Relaxed surfaces of TiHfMg2N4 (R-3m)

Miller indices refer to the conventional cell with roughly a = 3.1 Å, c = 30.2 Å. A slab's termination, or an adsorbate's site, needn't be the most stable one. Unless it was free, the lattice is the bulk crystal's, which may come from another functional.

A (01-18) slab (5 Hf, 10 Mg, 20 N and 5 Ti atoms), relaxed in PBEsol with the first 8 atoms held:
40
Lattice="3.0918 0 0 0 12.3366 0 0 0 23.9002" pbc="T T F"
N 0 6.013 11.867
Mg 1.546 7.623 11.915
N 0 12.278 11.936
Mg 1.546 1.554 11.985
N 0 3.163 12.033
Ti 1.546 4.588 11.95
N 0 9.235 11.964
Hf 1.546 10.756 11.95
N 0 0.014 7.544
N 0 3.047 7.483
Hf 1.546 1.602 7.552
Mg 1.546 4.61 7.62
N 0 9.01 7.607
Mg 1.546 10.645 7.561
N 0 6.211 7.773
Ti 1.546 7.687 7.826
N 1.546 1.503 9.652
N 1.546 7.557 9.735
Hf 0 12.279 9.688
Mg 0 3.078 9.785
Ti 0 6.039 9.761
Mg 0 9.168 9.781
N 1.546 10.79 9.784
N 1.546 4.677 9.867
N 1.546 4.499 14.033
Mg 0 0.008 14.119
Ti 0 3.138 14.139
Mg 0 6.098 14.115
N 1.546 10.723 14.116
N 1.546 1.619 14.165
N 1.546 7.673 14.248
Hf 0 9.234 14.212
Ti 1.546 1.489 16.074
N 0 2.966 16.127
N 0 0.166 16.293
Mg 1.546 4.567 16.281
Hf 1.546 7.574 16.348
Mg 1.546 10.868 16.34
N 0 6.13 16.417
N 0 9.163 16.356
